Relaxed structures: Pm-3m NdZn(111) on R-3c InF3(0001)

2 cells of NdZn(111) on 2 of InF3(0001), with [10-1] along [11-20]; the film is strained by −1.6% and −1.6% in the plane and +1.6% along its normal. The learned potential PET-MAD placed the film on the substrate, for up to three pairs of terminations. DFT then relaxed up to 6 Å on each side of the interface, with the rest of the substrate held and the rest of the film rigid, and the same atoms of each slab alone.

The interface (48 F, 16 In, 12 Nd and 12 Zn atoms), relaxed in r2SCAN+rVV10:
88
Lattice="-2.5413 4.4017 0 -7.6241 -4.4017 0 0 0 44.8" pbc="T T F"
F -7.574 -0.059 6.677
F -2.084 1.088 6.779
F -2.796 3.577 6.784
F -6.876 -2.542 6.936
F -5.333 1.786 6.917
F -4.351 -0.766 7.093
In -8.661 -1.655 7.529
In -2.245 -0.776 7.627
In -4.901 -2.673 7.683
F -8.604 -0.086 9.03
F -5.869 -1.537 9.217
F -0.878 1.467 9.189
F -3.448 3.019 9.176
F -3.274 -0.027 9.323
F -6.116 1.396 9.295
In -5.061 -0.015 10.402
In -0.014 0.021 10.447
F -6.756 -2.97 11.649
F -4.277 -1.467 11.649
F -6.756 0.036 11.649
F -1.673 0.036 11.649
F -4.215 1.431 11.649
F -1.736 2.934 11.649
In -5.083 -2.934 12.884
In -2.541 1.467 12.884
F -5.951 -1.503 14.119
F -8.43 0 14.119
F -3.347 0 14.119
F -5.951 1.503 14.119
F -0.868 1.503 14.119
F -3.409 2.898 14.119
In -7.624 -1.467 15.354
In -2.541 -1.467 15.354
F -6.819 -2.934 16.589
F -9.297 -1.431 16.589
F -4.215 -1.431 16.589
F -6.756 -0.036 16.589
F -1.673 -0.036 16.589
F -4.277 1.467 16.589
In -5.083 0 17.824
In 0 0 17.824
F -5.888 -1.467 19.059
F -8.492 0.036 19.059
F -3.409 0.036 19.059
F -5.951 1.431 19.059
F -0.868 1.431 19.059
F -3.347 2.934 19.059
In -7.609 1.469 20.25
In -2.559 1.468 20.294
F -4.267 -1.478 21.511
F -6.776 0.023 21.508
F -1.777 -0.014 21.53
F -6.678 -3.026 21.571
F -4.221 1.568 21.569
F -1.621 2.768 21.661
In -7.467 -1.494 22.693
In -2.642 -1.434 22.79
F -5.757 -1.358 23.877
F -3.153 0.247 23.975
F -6.163 1.508 23.984
F -3.554 2.962 24.073
F -7.784 -3 24.249
F -8.537 -0.552 24.257
Nd -2.098 1.906 25.43
Nd -5.598 -3.006 25.6
In -4.985 0.27 25.675
Zn -2.689 -1.421 27.181
Zn -7.563 -1.233 27.57
Nd -0.132 0.101 28.482
Nd -4.934 0.21 28.53
Zn -5.147 -2.856 29.038
Zn -2.454 1.69 29.668
Nd -7.527 -1.264 30.718
Nd -2.591 -1.344 30.722
Zn -7.604 -4.239 31.597
Zn -5.063 0.163 31.597
Nd -5.063 -2.771 32.669
Nd -2.522 1.63 32.669
Zn -7.609 -1.308 33.9
Zn -2.527 -1.308 33.9
Nd -7.61 -4.243 34.834
Nd -5.069 0.158 34.834
Zn -5.062 -2.777 36.187
Zn -2.52 1.625 36.187
Nd -7.607 -1.312 37.337
Nd -2.524 -1.312 37.337
Zn -7.609 -4.246 37.768
Zn -5.068 0.156 37.768

The strained slab of Pm-3m NdZn(111) alone (12 Nd and 12 Zn atoms), relaxed in r2SCAN+rVV10:
24
Lattice="-2.5413 4.4017 0 -7.6241 -4.4017 0 0 0 25.6" pbc="T T F"
Nd -4.993 -2.726 7.257
Nd -2.452 1.676 7.257
Zn -7.546 -1.265 8.246
Zn -2.463 -1.265 8.246
Nd -7.522 -4.186 9.369
Nd -4.98 0.216 9.369
Zn -4.972 -2.713 10.325
Zn -2.43 1.688 10.325
Nd -7.524 -1.252 11.508
Nd -2.442 -1.252 11.508
Zn -7.528 -4.188 12.438
Zn -4.987 0.214 12.438
Nd -4.987 -2.721 13.509
Nd -2.445 1.681 13.509
Zn -7.533 -1.257 14.74
Zn -2.45 -1.257 14.74
Nd -7.534 -4.193 15.674
Nd -4.992 0.209 15.674
Zn -4.985 -2.726 17.027
Zn -2.444 1.675 17.027
Nd -7.53 -1.262 18.177
Nd -2.448 -1.262 18.177
Zn -7.533 -4.196 18.608
Zn -4.991 0.206 18.608
